Relaxed point defects in SnHf3O8 (Pmmm)

Each is one defect in a periodic cell, named by the atoms that it adds and removes. Nearby atoms may have rearranged, and its site needn't be the most stable one. Unless it was free, the lattice is the bulk crystal's, which may come from another functional.

Nb in place of one Hf atom (Hf23NbO64Sn8, charge +1), loosely relaxed in r2SCAN:
96
Lattice="-6.8186 0 6.428 -6.8186 0 -6.428 0 -13.6418 0" pbc="T T T"
Nb -6.821 -6.816 -6.422
O -6.816 -8.127 -4.885
O -6.818 -5.517 -4.888
O -6.817 -12.319 -4.822
Hf -6.816 -10.26 -4.826
Hf -6.816 -3.378 -4.826
O -6.814 -1.324 -4.823
O -8.139 -10.213 -3.224
O -5.494 -10.215 -3.223
O -8.896 -6.822 -3.223
Hf -6.818 -6.827 -3.199
O -4.739 -6.821 -3.225
O -8.139 -3.431 -3.223
O -5.495 -3.431 -3.223
O -8.894 -0.002 -3.218
Sn -6.814 -0.001 -3.21
O -4.736 0.001 -3.218
O -6.817 -12.313 -1.61
O -10.219 -11.566 -1.612
O -3.409 -11.565 -1.614
Hf -6.817 -10.235 -1.612
O -10.23 -8.904 -1.606
O -3.404 -8.905 -1.606
O -6.815 -8.138 -1.62
Hf -10.211 -6.822 -1.614
Hf -3.428 -6.822 -1.621
O -6.817 -5.508 -1.62
O -10.229 -4.74 -1.606
O -3.402 -4.74 -1.606
Hf -6.817 -3.412 -1.609
O -10.223 -2.079 -1.613
O -3.412 -2.079 -1.614
O -6.814 -1.333 -1.61
Sn -10.223 -0.001 -1.61
Sn -3.408 -0.001 -1.611
O -12.311 -10.242 -0.002
Hf -10.225 -10.243 -0.002
O -8.139 -10.221 -0.004
O -5.494 -10.221 -0.003
Hf -3.41 -10.245 -0.002
O -1.321 -10.24 -0.003
O -11.593 -6.821 -0.004
O -8.907 -6.823 -0.003
Hf -6.817 -6.82 0
O -4.725 -6.822 -0.003
O -2.04 -6.824 -0.004
O -12.312 -3.404 -0.003
Hf -10.224 -3.401 -0.001
O -8.14 -3.423 -0.003
O -5.493 -3.424 -0.003
Hf -3.409 -3.4 -0.002
O -1.321 -3.403 -0.003
O -11.554 0 -0.003
O -8.896 -0.003 -0.002
Sn -6.814 -0.003 -0.003
O -4.734 0 -0.003
O -2.076 -0.003 -0.003
O -6.817 -12.313 1.603
O -10.218 -11.567 1.607
O -3.409 -11.566 1.608
Hf -6.817 -10.235 1.605
O -10.229 -8.903 1.6
O -3.405 -8.904 1.601
O -6.815 -8.141 1.613
Hf -10.211 -6.822 1.611
Hf -3.426 -6.822 1.617
O -6.817 -5.505 1.613
O -10.229 -4.741 1.601
O -3.402 -4.741 1.6
Hf -6.817 -3.412 1.604
O -10.223 -2.077 1.608
O -3.412 -2.078 1.608
O -6.814 -1.333 1.604
Sn -10.224 -0.001 1.606
Sn -3.407 -0.001 1.606
Hf -10.226 -10.239 3.209
O -8.138 -10.212 3.22
O -5.495 -10.214 3.219
Hf -3.409 -10.239 3.212
O -8.896 -6.823 3.219
Hf -6.818 -6.826 3.19
O -4.738 -6.821 3.22
Hf -10.225 -3.406 3.21
O -8.138 -3.431 3.219
O -5.495 -3.432 3.218
Hf -3.408 -3.406 3.21
O -8.894 -0.003 3.213
Sn -6.815 -0.001 3.202
O -4.736 0.001 3.213
O -6.817 -12.319 4.815
Hf -6.816 -10.259 4.824
Hf -6.817 -3.382 4.821
O -6.814 -1.324 4.816
O -6.816 -8.122 4.879
O -6.818 -5.523 4.883
Sn -6.814 0.001 6.425

Nb in place of one Hf atom (Hf23NbO64Sn8, atomic moments summing to 0.9 μB), loosely relaxed in r2SCAN:
96
Lattice="-6.8186 0 6.428 -6.8186 0 -6.428 0 -13.6418 0" pbc="T T T"
O -6.816 -12.322 -4.822
Hf -6.815 -10.238 -4.823
O -6.813 -8.166 -4.783
O -6.816 -5.476 -4.782
Hf -6.817 -3.406 -4.823
O -6.811 -1.322 -4.823
Hf -10.224 -10.246 -3.216
O -8.142 -10.234 -3.213
O -5.488 -10.235 -3.213
O -8.904 -6.822 -3.211
Hf -6.818 -6.822 -3.22
O -4.728 -6.82 -3.211
O -8.143 -3.407 -3.213
O -5.49 -3.409 -3.212
O -8.895 -0.004 -3.216
Sn -6.812 -0.001 -3.214
O -4.729 0.001 -3.216
O -6.815 -12.318 -1.609
O -10.222 -11.57 -1.61
O -3.402 -11.57 -1.61
Hf -6.814 -10.231 -1.607
O -10.233 -8.909 -1.607
O -3.399 -8.909 -1.607
O -6.814 -8.15 -1.6
Hf -10.221 -6.821 -1.615
Hf -3.415 -6.821 -1.616
O -6.817 -5.493 -1.601
O -10.231 -4.733 -1.607
O -3.398 -4.733 -1.607
Hf -6.817 -3.412 -1.608
O -10.227 -2.073 -1.61
O -3.408 -2.073 -1.61
O -6.812 -1.326 -1.608
Sn -10.222 0 -1.609
Sn -3.403 0 -1.609
O -11.548 -13.64 -0.002
O -4.729 -13.64 -0.002
O -12.308 -10.238 -0.002
Hf -10.225 -10.248 -0.002
O -8.142 -10.232 -0.002
O -5.487 -10.233 -0.002
Hf -3.403 -10.247 -0.002
O -1.321 -10.235 -0.002
O -11.587 -6.82 -0.002
O -8.912 -6.821 -0.002
Hf -6.817 -6.822 -0.003
O -4.721 -6.82 -0.002
O -2.044 -6.821 -0.001
O -12.31 -3.408 -0.002
Hf -10.228 -3.395 -0.002
O -8.144 -3.411 -0.002
O -5.489 -3.412 -0.002
Hf -3.406 -3.395 -0.002
O -1.323 -3.406 -0.002
Sn -13.63 -0.001 -0.003
O -8.896 -0.002 -0.002
Sn -6.812 0 -0.002
O -2.077 -0.003 -0.002
O -6.815 -12.317 1.604
O -10.222 -11.57 1.606
O -3.402 -11.57 1.606
Hf -6.814 -10.23 1.604
O -10.233 -8.909 1.603
O -3.4 -8.909 1.603
O -6.815 -8.149 1.597
Hf -10.22 -6.821 1.612
Hf -3.414 -6.821 1.614
O -6.817 -5.493 1.597
O -10.232 -4.733 1.603
O -3.398 -4.733 1.603
Hf -6.817 -3.412 1.604
O -10.228 -2.073 1.605
O -3.408 -2.073 1.606
O -6.812 -1.326 1.603
Sn -10.222 0 1.605
Sn -3.403 0 1.605
Hf -10.224 -10.246 3.212
O -8.142 -10.234 3.209
O -5.488 -10.235 3.209
O -8.904 -6.822 3.208
Hf -6.817 -6.822 3.216
O -4.729 -6.82 3.207
Hf -10.226 -3.395 3.212
O -8.143 -3.407 3.209
O -5.489 -3.409 3.209
Hf -3.407 -3.395 3.212
O -8.895 -0.004 3.212
Sn -6.812 -0.001 3.21
O -4.73 0.001 3.211
O -6.816 -12.322 4.817
Hf -6.815 -10.237 4.819
O -6.814 -8.166 4.78
O -6.817 -5.477 4.779
Hf -6.817 -3.406 4.819
O -6.811 -1.322 4.818
Nb -6.819 -6.822 6.426
